Relaxed structures from a DFT study of N on O's site in amorphous In-Ga-Zn oxide (In:Ga:Zn = 1:4:1)

They can include metastable forms and reference structures, such as a clean host or a free molecule. Learned potentials proposed many of the starting structures, and made any amorphous part.

A periodic cell (Ga48In12O102Zn12), relaxed in r2SCAN:
174
Lattice="13.0809 0 0 0 13.0809 0 0 0 13.0809" pbc="T T T"
O 5.5 1.374 0.004
O 4.471 8.393 0.06
Ga 1.333 10.927 0.169
O 2.04 12.635 0.281
O 8.981 1.911 0.587
O 9.383 8.472 0.623
O 1.491 7.124 0.754
O 3.403 3.748 0.939
Ga 4.953 4.739 1.02
O 0.118 1.854 1.105
O 4.65 11.286 1.179
O 9.296 5.157 1.296
Zn 6.536 11.514 1.347
O 7.964 12.783 1.297
O 6.496 3.895 1.388
O 11.934 8.467 1.39
In 6.822 1.786 1.475
O 12.492 5.755 1.54
Ga 11.291 12.081 1.541
O 13.076 11.785 1.625
Ga 1.147 0.375 1.679
Ga 5.022 8.009 1.74
O 1.932 10.025 1.713
O 6.819 8.404 1.867
O 4.594 6.23 2.104
Ga 10.31 9.017 2.147
Ga 10.923 5.042 2.165
Ga 0.353 7.351 2.2
O 2.899 1.201 2.252
Ga 9.763 1.96 2.288
O 11.134 3.185 2.385
Ga 2.741 3.028 2.451
Ga 3.537 10.611 2.47
O 10.364 10.804 2.485
O 10.544 0.358 2.551
Zn 7.849 4.518 2.562
O 5.77 0.865 3.014
Ga 12.75 2.478 3.001
Zn 0.449 10.244 2.992
Zn 8.974 12.168 2.958
O 8.229 2.485 3.122
O 1.121 3.604 3.061
O 4.29 9.017 3.133
O 0.411 0.814 3.39
Ga 7.501 9.052 3.43
Ga 4.077 0.383 3.523
O 9.245 8.455 3.539
O 7.402 10.94 3.496
Ga 3.525 5.851 3.578
O 1.778 6.418 3.553
O 3.788 3.973 3.718
O 0.14 8.405 3.705
O 3.376 11.823 3.804
O 10.651 5.552 3.923
O 7.639 5.623 4.059
Zn 9.176 6.752 4.445
Zn 7.012 1.386 4.462
Zn 0.843 4.7 4.575
O 0.18 11.13 4.677
O 8.598 0.044 4.861
O 12.315 3.344 4.919
Ga 0.252 12.94 4.933
O 4.418 6.547 5.024
O 6.678 8.63 5.035
O 3.846 1.378 5.125
Ga 1.098 7.593 5.099
O 6.323 3.079 5.181
In 4.51 8.664 5.194
Ga 7.297 11.685 5.209
Ga 4.487 3.095 5.252
Ga 10.823 4.401 5.386
O 11.689 0.389 5.54
Ga 7.363 4.565 5.511
O 5.995 12.872 5.522
O 2.498 8.621 5.791
Ga 9.973 0.644 5.994
O 0.912 5.947 5.957
O 9.08 4.336 6.16
O 1.171 0.728 6.29
O 9.041 7.405 6.329
Ga 0.128 10.28 6.29
O 3.664 4.156 6.543
Ga 4.661 0.421 6.591
Ga 7.729 8.723 6.572
O 7.952 10.608 6.561
Ga 4.566 5.763 6.677
O 0.102 8.484 6.7
In 12.63 2.099 6.763
O 10.41 2.312 6.758
O 6.382 5.409 6.844
O 11.456 5.505 6.778
O 4.771 9.778 6.955
O 1.454 11.144 7.215
O 11.779 10.634 7.438
Ga 3.247 10.665 7.469
O 4.943 1.927 7.615
O 0.749 3.642 7.624
Ga 0.192 5.425 7.625
Ga 10.226 6.636 7.563
O 3.565 12.462 7.569
O 9.744 12.739 7.556
Zn 1.99 8.173 7.685
Ga 9.452 3.47 7.937
Ga 1.69 12.941 7.909
O 4.1 6.901 7.997
Ga 8.253 11.777 8.04
In 2.83 3.133 8.183
O 7.002 8.15 8.168
Ga 11.4 12.19 8.228
O 12.429 0.652 8.327
O 6.882 12.89 8.338
Zn 12.091 8.963 8.415
O 7.786 2.948 8.521
In 7.353 6.131 8.507
Ga 6.509 1.578 8.56
O 1.58 6.509 8.596
O 9.317 5.417 8.674
O 10.385 8.103 8.698
O 2.075 1.403 8.92
In 5.028 8.727 8.897
O 2.864 9.534 8.938
O 12.311 5.98 9.214
O 10.711 3.236 9.368
O 8.718 10.612 9.36
Ga 3.236 6.237 9.653
O 3.3 4.371 9.798
O 0.367 8.877 9.778
O 1.554 12.135 9.813
Ga 9.429 8.982 9.997
In 11.411 1.335 10.056
O 11.165 12.226 10.051
O 6.605 5.332 10.181
Ga 0.505 7.036 10.187
O 6.115 1.933 10.341
O 5.442 10.146 10.303
Ga 1.523 10.301 10.323
Zn 7.207 3.518 10.418
In 10.909 5.051 10.445
O 4.619 7.318 10.464
Ga 1.725 0.756 10.639
In 7.293 10.722 10.901
O 2.093 6.676 11.142
O 8.023 8.672 11.116
O 0.063 1.467 11.218
O 10.787 9.491 11.174
O 9.813 1.25 11.379
Ga 5.958 0.536 11.504
Ga 5.763 6.334 11.472
Ga 11.461 11.188 11.496
O 4.596 12.411 11.601
O 7.597 12.687 11.567
O 8.541 4.059 11.726
O 9.904 6.43 11.651
O 2.816 1.716 11.751
In 3.12 3.749 11.845
O 12.55 6.654 11.766
O 2.486 9.937 11.931
O 0.107 10.783 11.884
O 11.414 3.64 12.213
In 4.583 10.395 12.244
Ga 9.762 2.832 12.27
O 4.714 5.094 12.312
O 1.078 4.166 12.388
Zn 2.71 7.928 12.511
Ga 13.029 2.712 12.575
In 11.104 7.946 12.556
Ga 8.984 0.086 12.713
Ga 8.619 5.644 12.701
O 7.078 6.699 12.775
O 6.822 10.213 12.925
O 10.54 12.065 12.907
Ga 0.532 5.79 13.009
Zn 3.738 0.454 13.057
Ga 7.648 8.539 13.07

A periodic cell (Ga48In12NO101Zn12, charge +1), relaxed in r2SCAN:
174
Lattice="13.0809 0 0 0 13.0809 0 0 0 13.0809" pbc="T T T"
O 4.508 8.339 0.036
O 5.467 1.343 0.075
Ga 1.355 10.916 0.171
O 2.042 12.631 0.297
O 9.027 1.882 0.6
O 9.392 8.476 0.59
O 1.501 7.146 0.744
O 3.398 3.688 0.94
O 0.128 1.829 1.104
Ga 4.946 4.69 1.057
O 4.641 11.236 1.186
O 9.309 5.18 1.35
O 7.954 12.765 1.278
O 11.947 8.471 1.362
Zn 6.528 11.464 1.397
In 6.8 1.734 1.542
O 6.486 3.865 1.457
O 12.509 5.762 1.531
Ga 11.301 12.097 1.503
O -0.001 11.78 1.625
Ga 1.154 0.342 1.707
Ga 5.025 7.965 1.729
O 1.923 10.032 1.737
O 6.822 8.341 1.842
O 4.594 6.193 2.12
Ga 10.314 9.01 2.112
Ga 10.947 5.058 2.194
Ga 0.351 7.382 2.179
O 2.879 1.167 2.322
Ga 9.778 1.934 2.306
O 10.368 10.798 2.416
Ga 2.713 2.997 2.454
O 11.127 3.195 2.475
Ga 3.547 10.574 2.492
O 10.606 0.359 2.551
Zn 7.859 4.465 2.612
Ga 12.754 2.452 2.948
Zn 8.964 12.104 2.863
O 1.092 3.603 3.049
Zn 0.427 10.278 3.005
O 5.798 0.8 3.107
O 8.216 2.43 3.085
O 4.277 8.955 3.125
O 0.392 0.811 3.408
Ga 7.491 8.98 3.401
O 7.283 10.847 3.407
O 9.258 8.44 3.503
Ga 4.086 0.347 3.563
Ga 3.529 5.832 3.593
O 1.788 6.413 3.57
O 3.754 3.948 3.709
O 0.164 8.429 3.696
O 3.446 11.762 3.857
O 10.804 5.594 3.967
O 7.919 5.434 4.217
Zn 7.125 1.389 4.542
Zn 0.841 4.744 4.54
Zn 9.288 6.775 4.456
O 13.077 11.176 4.678
O 8.632 12.866 4.663
Ga 0.084 12.978 4.941
O 4.465 6.49 5.03
O 6.699 8.545 5.015
O 12.402 3.357 5.066
Ga 1.109 7.615 5.094
Ga 7.262 11.607 5.11
O 3.875 1.343 5.181
Ga 4.496 3.077 5.203
O 6.314 3.076 5.15
In 4.534 8.598 5.178
Ga 10.916 4.417 5.403
O 11.622 0.709 5.561
Ga 7.53 4.361 5.629
O 6.179 12.93 5.672
Ga 9.859 0.556 5.805
O 2.529 8.581 5.814
O 8.941 2.176 5.851
O 0.835 5.984 5.944
N 9.299 3.552 6.242
O 1.122 0.601 6.316
O 9.105 7.467 6.302
Ga 0.127 10.334 6.29
O 3.727 4.12 6.536
O 7.904 10.594 6.528
Ga 4.757 0.435 6.629
Ga 7.731 8.712 6.555
Ga 4.699 5.681 6.657
O 0.086 8.546 6.71
In 12.907 2.175 6.812
O 11.393 5.514 6.839
O 6.522 5.323 6.851
O 4.844 9.715 6.924
O 1.567 11.102 7.117
Ga 3.336 10.615 7.399
O 9.67 12.759 7.433
O 11.866 10.777 7.501
Ga 0.255 5.463 7.635
Ga 10.219 6.719 7.587
O 3.675 12.414 7.565
O 4.962 1.913 7.719
O 0.899 3.718 7.694
Zn 1.904 8.276 7.708
Ga 1.843 12.856 7.874
Ga 8.191 11.786 7.986
O 4.377 6.75 8.074
In 3.013 3.089 8.228
Ga 9.337 3.667 8.213
O 7.044 8.203 8.186
Ga 11.314 12.329 8.206
O 12.088 0.938 8.256
Zn 12.099 9.07 8.45
O 6.867 12.87 8.518
O 9.183 5.526 8.599
In 7.194 6.192 8.59
O 1.69 6.561 8.572
Ga 6.518 1.562 8.699
O 7.755 2.955 8.746
O 10.435 8.15 8.725
O 2.026 1.395 8.829
In 5.047 8.727 8.91
O 2.915 9.548 8.916
O 12.395 6.011 9.206
O 8.746 10.67 9.331
O 10.731 3.367 9.392
Ga 3.3 6.219 9.64
O 1.559 12.142 9.749
O 3.36 4.357 9.828
O 0.428 8.892 9.758
Ga 9.437 9.046 9.979
O 11.207 12.311 10.035
In 11.362 1.424 10.123
Ga 0.579 7.057 10.175
O 6.537 5.365 10.271
O 5.457 10.15 10.305
Ga 1.566 10.322 10.323
O 6.006 1.953 10.442
O 4.575 7.372 10.518
Ga 1.713 0.775 10.575
Zn 7.065 3.549 10.59
In 11.109 5.111 10.577
In 7.3 10.767 10.873
O 8.047 8.716 11.1
O 10.825 9.535 11.146
O 0.068 1.482 11.195
O 2.106 6.617 11.155
O 9.719 1.314 11.334
Ga 11.496 11.238 11.461
Ga 5.937 0.52 11.566
Ga 5.709 6.397 11.557
O 4.579 12.392 11.613
O 7.587 12.709 11.577
O 2.809 1.707 11.7
O 9.924 6.418 11.676
O 12.556 6.63 11.741
O 8.465 4.076 11.831
In 3.131 3.741 11.857
O 2.505 9.927 11.933
O 0.145 10.829 11.855
O 11.419 3.603 12.213
Ga 9.719 2.864 12.291
In 4.612 10.375 12.254
O 1.079 4.161 12.391
O 4.7 5.102 12.364
Zn 2.744 7.906 12.48
In 11.114 7.976 12.523
Ga 13.057 2.695 12.58
Ga 8.977 0.109 12.708
Ga 8.625 5.674 12.75
O 7.093 6.733 12.78
O 6.827 10.225 12.915
O 10.567 12.127 12.864
Zn 3.712 0.441 13.04
Ga 0.564 5.797 13.01
Ga 7.654 8.561 13.049

A periodic cell (Ga48In12NO101Zn12, charge +1), relaxed in HSE06:
174
Lattice="13.0809 0 0 0 13.0809 0 0 0 13.0809" pbc="T T T"
O 5.491 1.314 0.062
O 4.488 8.341 0.05
Ga 1.366 10.934 0.166
O 2.067 12.636 0.314
O 9.038 1.87 0.592
O 9.386 8.466 0.588
O 1.482 7.137 0.762
O 3.389 3.676 0.948
O 0.145 1.823 1.074
Ga 4.929 4.683 1.069
O 4.657 11.21 1.173
O 7.957 12.762 1.271
O 9.306 5.176 1.365
O 11.923 8.45 1.359
Zn 6.54 11.452 1.378
In 6.79 1.735 1.537
O 6.461 3.855 1.479
O 12.493 5.753 1.544
Ga 11.308 12.09 1.497
O 0.006 11.786 1.611
Ga 1.171 0.34 1.712
Ga 5.016 7.96 1.733
O 1.93 10.049 1.73
O 6.812 8.33 1.843
O 4.577 6.189 2.125
Ga 10.3 9.006 2.107
Ga 10.937 5.047 2.218
Ga 0.317 7.381 2.175
Ga 9.774 1.923 2.297
O 2.858 1.176 2.363
O 10.373 10.791 2.399
O 10.601 0.349 2.532
Ga 2.707 3.001 2.471
O 11.126 3.182 2.478
Ga 3.559 10.574 2.48
Zn 7.85 4.455 2.622
Ga 12.762 2.441 2.88
Zn 8.972 12.101 2.863
Zn 0.448 10.284 3.01
O 5.778 0.827 3.092
O 8.213 2.416 3.068
O 1.079 3.591 3.06
O 4.279 8.958 3.127
O 0.362 0.808 3.388
Ga 7.482 8.976 3.398
O 7.305 10.842 3.409
O 9.244 8.43 3.488
Ga 4.084 0.352 3.578
Ga 3.526 5.827 3.608
O 1.785 6.386 3.596
O 3.748 3.945 3.724
O 0.179 8.425 3.686
O 3.456 11.764 3.834
O 10.791 5.579 3.986
O 7.918 5.418 4.233
Zn 7.108 1.383 4.524
Zn 9.277 6.775 4.462
Zn 0.811 4.736 4.559
O 0.008 11.191 4.675
O 8.629 12.877 4.667
Ga 0.059 12.994 4.931
O 4.464 6.492 5.037
O 6.684 8.557 5.01
O 12.395 3.383 5.131
Ga 1.113 7.603 5.086
Ga 7.273 11.607 5.107
O 3.885 1.341 5.199
Ga 4.498 3.072 5.213
O 6.315 3.067 5.165
In 4.524 8.596 5.173
Ga 10.911 4.43 5.444
O 11.61 0.713 5.558
Ga 7.528 4.352 5.644
O 6.15 12.907 5.625
Ga 9.853 0.57 5.811
O 2.531 8.559 5.801
O 8.962 2.2 5.864
O 0.807 5.996 5.959
O 1.096 0.599 6.316
N 9.297 3.552 6.259
O 9.097 7.499 6.299
Ga 0.159 10.355 6.284
O 3.735 4.116 6.546
O 7.891 10.594 6.53
Ga 4.788 0.439 6.642
Ga 7.706 8.716 6.555
Ga 4.693 5.682 6.66
O 0.1 8.574 6.704
In 12.919 2.186 6.82
O 6.51 5.316 6.855
O 11.375 5.542 6.868
O 4.834 9.687 6.929
O 1.612 11.112 7.085
Ga 3.365 10.626 7.421
O 9.675 12.739 7.419
O 11.917 10.816 7.506
Ga 10.192 6.746 7.588
O 3.7 12.422 7.572
O 4.968 1.92 7.726
O 0.905 3.727 7.705
Ga 0.255 5.47 7.652
Zn 1.918 8.277 7.693
Ga 1.869 12.859 7.848
Ga 8.194 11.785 7.983
O 4.362 6.74 8.079
O 12.035 0.986 8.242
In 3.009 3.107 8.233
Ga 9.333 3.694 8.224
O 7.017 8.182 8.174
Ga 11.321 12.352 8.197
Zn 12.118 9.082 8.421
O 6.871 12.895 8.445
O 9.151 5.55 8.578
In 7.169 6.184 8.588
O 1.685 6.576 8.582
Ga 6.526 1.575 8.696
O 7.763 2.96 8.749
O 10.449 8.169 8.724
O 2.031 1.403 8.797
In 5.038 8.71 8.916
O 2.918 9.554 8.916
O 12.414 5.995 9.239
O 8.732 10.673 9.333
O 10.704 3.391 9.425
Ga 3.288 6.22 9.65
O 1.57 12.154 9.727
O 3.339 4.358 9.841
O 0.425 8.906 9.766
Ga 9.463 9.07 9.98
O 11.228 12.325 10.025
In 11.35 1.439 10.117
Ga 0.581 7.075 10.183
O 6.536 5.35 10.265
O 5.468 10.114 10.316
Ga 1.565 10.336 10.323
O 6.041 1.927 10.446
Ga 1.704 0.793 10.536
O 4.588 7.347 10.514
Zn 7.081 3.54 10.59
In 11.137 5.109 10.601
In 7.302 10.733 10.882
O 8.084 8.716 11.101
O 0.067 1.507 11.159
O 2.103 6.636 11.158
O 10.837 9.548 11.163
O 9.726 1.31 11.334
Ga 11.511 11.253 11.453
Ga 5.97 0.495 11.561
Ga 5.708 6.364 11.554
O 4.613 12.369 11.6
O 7.609 12.674 11.57
O 2.802 1.714 11.667
O 9.941 6.391 11.699
O 12.557 6.646 11.758
O 0.163 10.866 11.843
In 3.12 3.741 11.866
O 8.455 4.062 11.863
O 2.506 9.94 11.93
O 11.421 3.593 12.213
Ga 9.72 2.856 12.287
In 4.613 10.359 12.252
O 1.076 4.169 12.401
O 4.696 5.083 12.374
Zn 2.722 7.915 12.502
In 11.097 7.974 12.521
Ga 13.063 2.696 12.559
Ga 8.985 0.099 12.708
Ga 8.63 5.662 12.762
O 7.1 6.725 12.762
O 6.828 10.2 12.908
O 10.58 12.129 12.859
Zn 3.722 0.435 12.98
Ga 0.547 5.798 13.024
Ga 7.655 8.544 13.045

A periodic cell (Ga48In12O102Zn12), relaxed in HSE06:
174
Lattice="13.0809 0 0 0 13.0809 0 0 0 13.0809" pbc="T T T"
O 4.443 8.388 0.094
Ga 1.347 10.964 0.169
O 2.073 12.654 0.307
O 8.999 1.896 0.565
O 9.367 8.463 0.625
O 1.47 7.125 0.781
O 3.405 3.719 1.009
O 0.118 1.853 1.085
Ga 4.94 4.722 1.06
O 4.664 11.26 1.165
O 9.286 5.144 1.3
Zn 6.547 11.498 1.337
O 7.968 12.78 1.268
In 6.815 1.777 1.448
O 6.487 3.879 1.388
O 11.903 8.449 1.387
O 12.477 5.753 1.542
Ga 11.313 12.09 1.529
O 0.014 11.8 1.613
Ga 1.178 0.398 1.691
O 1.938 10.035 1.697
Ga 5.003 7.976 1.76
O 6.802 8.365 1.861
Ga 10.293 9.025 2.139
Ga 10.911 5.041 2.163
O 4.594 6.198 2.157
Ga 0.301 7.368 2.184
O 2.888 1.205 2.314
Ga 9.768 1.953 2.265
O 11.13 3.186 2.399
O 10.543 0.355 2.526
Ga 3.551 10.596 2.454
O 10.383 10.807 2.457
Ga 2.775 3.02 2.555
Zn 7.837 4.49 2.571
Zn 8.984 12.162 2.925
O 5.768 0.857 2.974
Ga 12.759 2.481 2.953
Zn 0.488 10.264 3.003
O 8.228 2.461 3.082
O 1.121 3.59 3.085
O 4.294 9.009 3.141
O 0.383 0.821 3.377
Ga 7.484 9.034 3.411
Ga 4.093 0.361 3.538
O 9.232 8.461 3.523
O 7.433 10.914 3.458
O 1.81 6.378 3.602
Ga 3.55 5.793 3.652
O 0.179 8.403 3.693
O 3.371 11.806 3.773
O 3.785 3.929 3.859
O 10.658 5.593 3.906
O 7.657 5.6 4.071
Zn 7.007 1.368 4.421
Zn 9.165 6.768 4.437
Zn 0.832 4.707 4.586
O 0.18 11.152 4.678
O 8.588 0.029 4.855
Ga 0.226 12.962 4.925
O 12.288 3.393 4.962
O 6.659 8.635 5.018
O 3.864 1.319 5.147
O 6.356 3.074 5.146
O 4.425 6.537 5.083
Ga 1.134 7.574 5.08
In 4.504 8.651 5.196
Ga 7.326 11.644 5.174
Ga 4.538 3.001 5.449
Ga 10.834 4.485 5.383
O 5.954 12.749 5.404
O 11.666 0.439 5.497
Ga 7.376 4.552 5.523
O 2.51 8.602 5.787
Ga 9.954 0.621 5.996
O 0.891 5.96 5.979
O 9.108 4.348 6.165
O 1.126 0.747 6.296
O 9.018 7.426 6.315
Ga 0.198 10.3 6.288
O 7.954 10.575 6.542
Ga 4.749 0.345 6.571
Ga 7.688 8.705 6.567
In 12.563 2.106 6.744
O 3.657 4.129 6.655
Ga 4.561 5.741 6.724
O 0.132 8.512 6.7
O 10.356 2.264 6.799
O 11.426 5.6 6.777
O 6.377 5.368 6.861
O 4.777 9.734 6.976
O 1.55 11.179 7.149
O 5.127 1.921 7.41
O 11.879 10.685 7.45
Ga 3.301 10.673 7.51
O 9.768 12.66 7.515
Ga 0.122 5.504 7.63
Ga 10.176 6.688 7.571
O 3.642 12.468 7.616
O 0.603 3.695 7.663
Zn 1.998 8.174 7.682
Ga 9.46 3.484 7.932
Ga 1.776 12.967 7.859
O 4.084 6.877 8.041
Ga 8.266 11.74 8.012
In 2.587 3.296 8.245
O 6.97 8.104 8.156
Ga 11.423 12.213 8.238
O 6.918 12.892 8.212
O 12.374 0.713 8.328
Zn 12.107 8.984 8.383
Ga 6.575 1.578 8.487
O 7.81 2.97 8.526
In 7.323 6.099 8.527
O 1.553 6.525 8.619
O 9.296 5.458 8.676
O 10.383 8.159 8.68
O 2.112 1.441 8.874
In 5.023 8.694 8.916
O 2.864 9.54 8.948
O 12.278 6.04 9.236
O 10.701 3.276 9.373
O 8.696 10.61 9.365
Ga 3.202 6.262 9.702
O 0.357 8.919 9.786
O 1.572 12.17 9.769
O 3.214 4.4 9.869
Ga 9.452 9.012 10.005
In 11.399 1.367 10.052
O 11.179 12.241 10.053
O 6.561 5.295 10.182
Ga 0.483 7.087 10.203
O 6.14 1.874 10.267
O 5.452 10.101 10.319
Ga 1.526 10.336 10.323
Zn 7.192 3.486 10.411
In 10.903 5.069 10.437
O 4.617 7.3 10.491
Ga 1.716 0.792 10.584
In 7.29 10.691 10.912
O 8.057 8.671 11.122
O 0.071 1.516 11.178
O 2.061 6.738 11.162
O 10.798 9.504 11.2
O 9.804 1.255 11.352
Ga 5.987 0.512 11.463
Ga 5.74 6.289 11.485
Ga 11.48 11.203 11.491
O 7.618 12.655 11.545
O 4.638 12.379 11.586
O 2.818 1.717 11.714
O 8.508 4.037 11.741
O 9.903 6.399 11.674
O 12.54 6.681 11.785
In 3.106 3.734 11.909
O 2.491 9.969 11.93
O 0.136 10.847 11.866
Ga 9.754 2.829 12.25
O 11.405 3.631 12.194
In 4.589 10.372 12.251
O 1.074 4.178 12.416
O 4.683 5.079 12.354
Ga 13.023 2.723 12.565
In 11.071 7.938 12.559
Zn 2.673 7.967 12.551
Ga 8.993 0.08 12.695
Ga 8.606 5.618 12.709
O 7.076 6.683 12.752
O 6.82 10.184 12.922
O 10.56 12.083 12.897
Zn 3.761 0.44 12.99
O 5.531 1.373 13.03
Ga 0.52 5.805 13.015
Ga 7.639 8.514 13.068

A periodic cell (Ga48In12NO101Zn12, net moment 1 μB), relaxed in r2SCAN:
174
Lattice="13.0809 0 0 0 13.0809 0 0 0 13.0809" pbc="T T T"
O 5.478 1.368 0.008
Ga 7.634 8.523 0.002
O 4.463 8.374 0.062
Ga 1.321 10.914 0.172
O 2.023 12.623 0.286
O 8.977 1.9 0.593
O 9.367 8.454 0.64
O 1.484 7.124 0.752
O 3.387 3.728 0.943
Ga 4.939 4.716 1.021
O 0.096 1.843 1.104
O 4.63 11.27 1.187
O 9.28 5.142 1.301
O 7.947 12.774 1.298
O 6.482 3.874 1.394
O 11.922 8.458 1.403
Zn 6.516 11.498 1.379
In 6.807 1.764 1.478
O 12.495 5.741 1.513
Ga 11.277 12.076 1.547
O 13.061 11.774 1.631
Ga 1.132 0.363 1.683
Ga 5.004 7.983 1.741
O 1.914 10.007 1.712
O 6.803 8.361 1.868
Ga 10.922 5.051 2.144
O 4.583 6.204 2.107
Ga 0.346 7.333 2.2
Ga 10.296 9.008 2.159
O 2.885 1.183 2.257
Ga 9.752 1.955 2.297
O 11.114 3.192 2.419
Ga 2.731 3.007 2.458
Ga 3.518 10.588 2.474
O 10.347 10.798 2.486
O 10.534 0.354 2.552
Zn 7.834 4.496 2.567
O 5.75 0.819 3.001
Ga 12.737 2.47 2.989
Zn 0.435 10.23 2.994
Zn 8.955 12.157 2.953
O 8.206 2.454 3.123
O 1.109 3.589 3.063
O 4.277 8.996 3.133
O 0.401 0.811 3.392
Ga 7.477 9.027 3.423
Ga 4.056 0.354 3.531
O 1.774 6.398 3.546
O 7.362 10.91 3.473
Ga 3.521 5.826 3.585
O 9.228 8.46 3.554
O 3.771 3.948 3.733
O 0.144 8.389 3.707
O 3.344 11.799 3.806
O 10.713 5.653 3.879
O 7.651 5.584 4.079
Zn 9.163 6.747 4.433
Zn 6.987 1.338 4.453
Zn 0.872 4.679 4.586
O 0.155 11.124 4.676
O 8.57 13.064 4.838
Ga 0.227 12.934 4.932
O 12.315 3.374 4.952
O 4.412 6.523 5.03
O 6.662 8.594 5.029
O 3.83 1.347 5.134
Ga 1.103 7.574 5.096
O 6.303 3.036 5.159
In 4.502 8.64 5.195
Ga 7.267 11.634 5.196
Ga 4.471 3.063 5.27
Ga 10.886 4.518 5.347
O 11.661 0.426 5.491
Ga 7.389 4.479 5.514
O 5.967 12.825 5.502
O 2.497 8.609 5.786
Ga 9.938 0.564 5.98
O 0.966 5.929 5.966
N 9.168 4.207 6.167
O 1.13 0.72 6.301
O 9.012 7.351 6.339
Ga 0.152 10.267 6.287
O 3.647 4.138 6.548
Ga 4.675 0.404 6.6
Ga 7.703 8.678 6.572
O 7.912 10.564 6.558
O 11.497 5.636 6.742
Ga 4.578 5.732 6.679
O 0.113 8.473 6.704
In 12.568 2.093 6.756
O 10.297 2.192 6.816
O 6.392 5.358 6.831
O 4.777 9.753 6.961
O 1.487 11.138 7.186
O 11.823 10.636 7.448
Ga 3.267 10.656 7.48
O 9.735 12.622 7.512
O 4.959 1.923 7.595
O 0.697 3.642 7.632
Ga 0.189 5.444 7.622
Ga 10.235 6.666 7.595
O 3.581 12.455 7.594
Zn 1.996 8.166 7.68
Ga 1.705 12.93 7.894
Ga 9.439 3.454 7.985
O 4.112 6.866 8.005
Ga 8.218 11.736 8.034
In 2.768 3.143 8.18
O 6.986 8.114 8.173
Ga 11.384 12.17 8.244
O 12.367 0.661 8.322
O 6.876 12.89 8.309
Zn 12.102 8.964 8.416
In 7.343 6.092 8.505
Ga 6.502 1.575 8.569
O 7.77 2.95 8.583
O 1.577 6.511 8.604
O 9.324 5.453 8.704
O 10.377 8.147 8.694
O 2.058 1.394 8.912
In 5.025 8.702 8.907
O 2.863 9.522 8.941
O 12.297 5.993 9.212
O 10.721 3.249 9.373
O 8.689 10.601 9.375
Ga 3.223 6.22 9.659
O 3.274 4.356 9.801
O 0.363 8.875 9.791
O 1.537 12.127 9.799
Ga 9.417 8.983 10.015
In 11.388 1.331 10.063
O 11.146 12.216 10.062
O 6.572 5.322 10.184
Ga 0.494 7.036 10.191
O 6.074 1.913 10.347
O 5.434 10.124 10.314
Ga 1.519 10.297 10.324
Zn 7.157 3.505 10.455
In 10.913 5.061 10.46
O 4.587 7.31 10.482
Ga 1.705 0.746 10.632
In 7.278 10.71 10.924
O 8.013 8.662 11.134
O 0.047 1.458 11.217
O 2.071 6.651 11.156
O 10.773 9.484 11.197
O 9.785 1.25 11.373
Ga 5.935 0.521 11.512
Ga 5.741 6.326 11.478
Ga 11.451 11.181 11.507
O 4.578 12.392 11.611
O 7.579 12.681 11.571
O 2.799 1.695 11.748
O 8.508 4.047 11.744
O 9.889 6.42 11.67
In 3.11 3.725 11.846
O 12.532 6.644 11.763
O 2.476 9.928 11.933
O 0.099 10.785 11.885
O 11.396 3.63 12.216
Ga 9.741 2.828 12.272
O 4.701 5.071 12.313
In 4.574 10.38 12.256
O 1.067 4.152 12.381
Zn 2.702 7.92 12.505
Ga 13.014 2.704 12.573
In 11.091 7.933 12.572
Ga 8.968 0.081 12.716
Ga 8.598 5.633 12.71
O 7.058 6.685 12.779
O 6.81 10.201 12.947
O 10.527 12.066 12.912
Ga 0.542 5.787 12.991
Zn 3.72 0.439 13.064
